Relaxed point defects in CuAl3TeS4 (P1)

Each is one defect in a periodic cell, named by the atoms that it adds and removes. Nearby atoms may have rearranged, and its site needn't be the most stable one. Unless it was free, the lattice is the bulk crystal's, which may come from another functional.

Al in place of one Te atom (Al19Cu6S24Te5, charge -2, atomic moments summing to 0.3 μB), loosely relaxed in r2SCAN:
54
Lattice="-2.2665 3.7252 9.2394 7.816 -4.775 4.6416 1.9706 12.9125 -0.0135" pbc="T T T"
Al 0.023 3.174 1.929
S 1.027 5.247 2.041
Al 0.911 9.913 2.048
S 2.006 11.854 2.078
Al 3.164 4.951 2.578
Al 4.161 11.514 2.659
S 3.44 0.386 2.9
S 4.351 6.842 2.886
Cu -0.047 6.547 3.603
Cu 5.569 -0.011 3.688
Cu 6.527 6.548 3.657
Cu 0.883 13.089 3.708
S 6.553 2.13 3.915
S 7.543 8.638 3.924
S 0.892 8.69 3.909
S -0.101 2.237 4.024
Te 3.125 3.628 4.848
Te 4.091 10.084 4.867
Al 5.599 3.3 5.551
Al -1.01 3.471 5.609
Al -0.056 9.822 5.593
Al 6.614 9.833 5.579
S 5.535 -0.978 5.841
S 6.562 5.448 5.789
S -0.046 5.566 5.751
S 0.907 11.983 5.81
S 2.196 0.725 6.746
Al 2.074 5.216 6.668
S 3.206 7.154 6.696
Al 3.086 11.702 6.665
Al 4.356 0.379 7.279
Al 5.344 6.825 7.264
S 5.591 2.227 7.509
S -0.11 8.726 7.513
S 6.55 8.682 7.507
S 0.851 15.273 7.565
Cu 1.061 2.028 8.298
Cu 2.042 8.402 8.295
S 2.185 4.029 8.538
S 3.071 10.496 8.543
Al -1.531 5.273 9.436
Te 4.302 -0.981 9.522
Te 5.298 5.454 9.482
Te -0.352 11.992 9.495
Al 0.853 5.108 10.085
Al 2.145 11.68 10.191
S 2.094 7.313 10.393
S 3.071 13.813 10.425
S 4.393 2.594 11.234
Al 3.308 0.683 11.29
Al 4.224 7.051 11.266
S 5.383 8.968 11.338
Al 7.523 8.61 11.912
Al 6.459 2 12.108

Al in place of one Cu atom (Al19Cu5S24Te6, charge +2), loosely relaxed in r2SCAN:
54
Lattice="-2.2665 3.7252 9.2394 7.816 -4.775 4.6416 1.9706 12.9125 -0.0135" pbc="T T T"
Al -0.072 3.444 2.047
Al 0.963 9.91 2.048
S 1.04 5.383 2.077
S 2.01 11.85 2.052
Al 4.148 11.497 2.65
Al 3.139 4.916 2.657
S 3.371 0.436 2.919
S 4.402 6.842 2.901
Cu 5.514 0.034 3.679
Al 6.522 6.523 3.655
Cu -0.101 6.61 3.667
Cu 0.899 13.083 3.661
S 6.567 2.095 3.937
S -0.081 2.249 3.934
S 7.497 8.549 3.914
S 0.872 8.71 3.907
Te 4.065 10.075 4.848
Te 3.092 3.589 4.876
Al 5.555 3.226 5.56
Al -1.025 3.43 5.571
Al 6.524 9.8 5.625
Al -0.048 9.885 5.57
S 5.562 -1.029 5.803
S 6.517 5.462 5.766
S -0.083 5.561 5.791
S 0.898 12.025 5.785
S 2.209 0.718 6.701
Al 2.075 5.241 6.671
S 3.169 7.186 6.668
Al 3.08 11.705 6.657
Al 4.347 0.36 7.274
Al 5.267 6.867 7.33
S 5.56 2.216 7.54
S 6.549 8.665 7.536
S -0.103 8.811 7.524
S 0.877 15.286 7.542
Cu 1.076 1.97 8.278
Cu 2.053 8.428 8.267
S 2.103 4.037 8.547
S 3.092 10.491 8.54
Te 4.298 -1.066 9.479
Te 5.271 5.41 9.486
Te -1.358 5.543 9.474
Te -0.366 11.967 9.499
Al 2.151 11.723 10.12
Al 1.12 5.191 10.176
S 2.087 7.343 10.391
S 3.083 13.825 10.402
Al 3.295 0.6 11.193
S 4.384 2.508 11.348
Al 4.208 6.96 11.277
S 5.354 8.957 11.391
Al 6.535 2.161 11.91
Al 7.605 8.608 11.953

Al in place of one Cu atom (Al19Cu5S24Te6, charge +1, atomic moments summing to 0.4 μB), loosely relaxed in r2SCAN:
54
Lattice="-2.2665 3.7252 9.2394 7.816 -4.775 4.6416 1.9706 12.9125 -0.0135" pbc="T T T"
Al -0.085 3.432 2.044
S 1.012 5.371 2.094
Al 1.016 9.795 2.15
S 2.005 11.781 2.079
Al 3.133 4.948 2.631
Al 4.158 11.473 2.627
S 4.299 6.893 2.786
S 3.375 0.418 2.896
Cu 5.528 0.015 3.637
Cu -0.122 6.598 3.703
Cu 0.911 13.066 3.675
S 7.572 8.644 3.839
S 6.558 2.076 3.921
S -0.068 2.237 3.93
Al 6.307 6.715 3.962
S 0.931 8.644 4.041
Te 4.088 10.068 4.828
Te 3.138 3.625 4.869
Al 5.6 3.168 5.605
Al -1.031 3.416 5.558
Al 6.559 9.767 5.56
Al -0.085 9.889 5.594
S 5.569 -1.034 5.772
S -0.083 5.536 5.809
S 0.85 12.044 5.814
S 6.646 5.236 5.946
Al 3.058 11.712 6.608
S 2.213 0.712 6.669
Al 2.095 5.237 6.665
S 3.171 7.177 6.663
Al 5.345 6.861 7.119
Al 4.34 0.306 7.26
S 6.594 8.665 7.487
S 0.875 15.282 7.528
S 5.53 2.16 7.579
S -0.126 8.811 7.553
Cu 1.08 1.976 8.245
Cu 2.044 8.422 8.245
S 2.119 4.033 8.539
S 3.111 10.482 8.474
Te -1.349 5.54 9.484
Te 5.286 5.58 9.466
Te 6.258 11.812 9.456
Te -0.356 11.955 9.481
Al 2.155 11.712 10.042
Al 1.143 5.2 10.166
S 2.086 7.354 10.391
S 3.085 13.826 10.357
Al 3.31 0.636 11.139
S 4.413 2.543 11.265
Al 4.216 7.058 11.322
S 5.23 9.087 11.607
Al 6.531 2.158 11.907
Al 7.495 8.658 11.976

One Cu vacancy (Al36Cu11S48Te12, charge -1), relaxed in r2SCAN:
107
Lattice="9.8748 2.6101 -9.2361 1.2812 -10.1815 -9.2327 -9.9943 2.9728 -9.2664" pbc="T T T"
Cu 0.071 -4.423 -24.067
S 1.063 -2.346 -23.804
Al 0.132 -1.161 -22.158
S 0.101 -5.473 -21.928
Al 2.259 -5.813 -21.061
Al -4.343 -5.686 -21.072
S 3.373 -3.889 -21.025
S -3.243 -3.756 -21.029
Al 5.511 -4.243 -20.448
Al -1.105 -4.116 -20.44
Al -0.121 2.335 -20.446
S 0.086 -2.245 -20.206
Cu 2.246 -2.628 -19.442
Cu -4.373 -2.508 -19.444
S 8.878 -7.128 -19.166
S 2.26 -7.013 -19.18
S -4.378 -6.877 -19.183
S 3.238 -0.546 -19.185
S -3.386 -0.423 -19.2
Te 5.456 -5.637 -18.232
Te -1.178 -5.525 -18.245
Te -0.199 0.972 -18.223
Al 7.94 -5.95 -17.519
Al 1.309 -5.823 -17.549
Al -5.296 -5.683 -17.537
Al 2.288 0.628 -17.54
S 2.289 -3.706 -17.315
S -4.337 -3.569 -17.313
Al 4.442 -4.014 -16.436
Al -2.143 -3.848 -16.443
S 5.555 -2.089 -16.401
S -1.055 -1.954 -16.429
Al -1.204 2.596 -16.397
S -0.08 4.527 -16.438
Al 1.029 -2.323 -15.862
Al -5.543 -2.145 -15.853
Al 7.691 -2.445 -15.82
Al 2.044 4.143 -15.841
S 7.9 -7.035 -15.567
S 1.28 -6.917 -15.593
S -5.342 -6.792 -15.593
S 2.27 -0.475 -15.601
S -4.338 -0.338 -15.606
Cu 3.437 -7.283 -14.813
Cu -3.182 -7.149 -14.812
Cu 4.423 -0.829 -14.823
S 4.441 -5.205 -14.551
S -2.197 -5.07 -14.563
S 5.418 1.253 -14.554
S -1.22 1.396 -14.569
Te 7.635 -3.822 -13.597
Te 1.013 -3.701 -13.622
Te -5.604 -3.574 -13.638
Te 1.978 2.74 -13.629
Te -4.624 2.869 -13.627
Al 3.488 -4.017 -12.915
Al -3.112 -3.874 -12.908
Al 4.467 2.44 -12.921
Al -2.114 2.556 -12.948
S 3.475 -8.342 -12.678
S -3.151 -8.229 -12.687
S 4.458 -1.888 -12.691
S -2.145 -1.797 -12.657
S -8.783 -1.643 -12.699
Al -0.987 -8.539 -11.808
S 0.122 -6.615 -11.772
Al 6.618 -2.197 -11.802
Al -0.022 -2.104 -11.805
Al -6.605 -1.964 -11.836
S 7.736 -0.274 -11.777
S 1.099 -0.173 -11.784
S -5.503 -0.038 -11.776
Al 2.264 -6.967 -11.2
Al 3.235 -0.519 -11.211
Al -3.345 -0.414 -11.244
S 3.465 -5.109 -10.962
S -3.168 -5 -10.965
S 4.437 1.346 -10.973
S -2.188 1.477 -10.977
S -8.796 1.593 -10.989
Cu -1.008 -5.36 -10.188
Cu 6.595 0.974 -10.196
Cu -0.029 1.091 -10.212
Cu -6.639 1.216 -10.203
S 0.018 -3.298 -9.91
Te 2.204 -8.355 -8.984
Te 3.198 -1.895 -8.996
Te -3.43 -1.78 -9.003
Al 5.681 -2.242 -8.251
Al -0.947 -2.107 -8.293
S -0.971 -6.432 -8.061
S 6.63 -0.083 -8.068
S 0.014 0.028 -8.074
S -6.612 0.148 -8.072
Al 1.198 -6.735 -7.184
S 2.29 -4.81 -7.156
Al 2.185 -0.287 -7.203
Al -4.443 -0.166 -7.204
S 3.288 1.643 -7.156
S -3.341 1.764 -7.157
Al 5.429 1.272 -6.581
Al -1.199 1.403 -6.6
S -0.99 -3.191 -6.336
Cu 1.173 -3.558 -5.567
S 2.168 -1.477 -5.316
Te -1.253 0.024 -4.374
Al 1.238 -0.292 -3.673
